Relaxed crystal structures

BiGa2Se4 (P4/nnc), relaxed in HSE06+D3:
{"group": "P4/nnc", "origin": 2, "cell": {"a": 7.571, "c": 12.399}, "sites": [["Bi", "4e", 0.25, 0.25, 0.1232], ["Ga", "4c", 0.25, 0.75, 0.75], ["Ga", "4d", 0.25, 0.75, 0], ["Se", "16k", 0.0663, 0.5899, 0.1255]]}

BiAl2S4 (P4/nnc), relaxed in HSE06+D3:
{"group": "P4/nnc", "origin": 2, "cell": {"a": 7.337, "c": 11.763}, "sites": [["Bi", "4e", 0.25, 0.25, 0.1172], ["Al", "4c", 0.25, 0.75, 0.75], ["Al", "4d", 0.25, 0.75, 0], ["S", "16k", 0.0921, 0.5798, 0.6252]]}

BiAl2S4 (P4/nnc), relaxed in r2SCANh:
{"group": "P4/nnc", "origin": 2, "cell": {"a": 7.612, "c": 11.926}, "sites": [["Bi", "4e", 0.25, 0.25, 0.119], ["Al", "4c", 0.25, 0.75, 0.75], ["Al", "4d", 0.25, 0.75, 0], ["S", "16k", 0.0892, 0.5949, 0.6251]]}

BiAl2Se4 (P4/nnc), relaxed in HSE06+D3:
{"group": "P4/nnc", "origin": 2, "cell": {"a": 7.583, "c": 12.283}, "sites": [["Bi", "4e", 0.25, 0.25, 0.1225], ["Al", "4c", 0.25, 0.75, 0.75], ["Al", "4d", 0.25, 0.75, 0], ["Se", "16k", 0.0689, 0.5908, 0.1254]]}

BiGa2S4 (P4/nnc), relaxed in HSE06+D3:
{"group": "P4/nnc", "origin": 2, "cell": {"a": 7.331, "c": 11.938}, "sites": [["Bi", "4e", 0.25, 0.25, 0.1185], ["Ga", "4c", 0.25, 0.75, 0.75], ["Ga", "4d", 0.25, 0.75, 0], ["S", "16k", 0.0911, 0.5769, 0.6253]]}

Ga2SbSe4 (P4/nnc), relaxed in HSE06+D3:
{"group": "P4/nnc", "origin": 2, "cell": {"a": 7.483, "c": 12.373}, "sites": [["Sb", "4e", 0.25, 0.25, 0.1272], ["Ga", "4c", 0.25, 0.75, 0.75], ["Ga", "4d", 0.25, 0.75, 0], ["Se", "16k", 0.0663, 0.5854, 0.126]]}

Al2SbSe4 (P4/nnc), relaxed in HSE06+D3:
{"group": "P4/nnc", "origin": 2, "cell": {"a": 7.492, "c": 12.269}, "sites": [["Sb", "4e", 0.25, 0.25, 0.1268], ["Al", "4c", 0.25, 0.75, 0.75], ["Al", "4d", 0.25, 0.75, 0], ["Se", "16k", 0.0689, 0.5864, 0.1259]]}
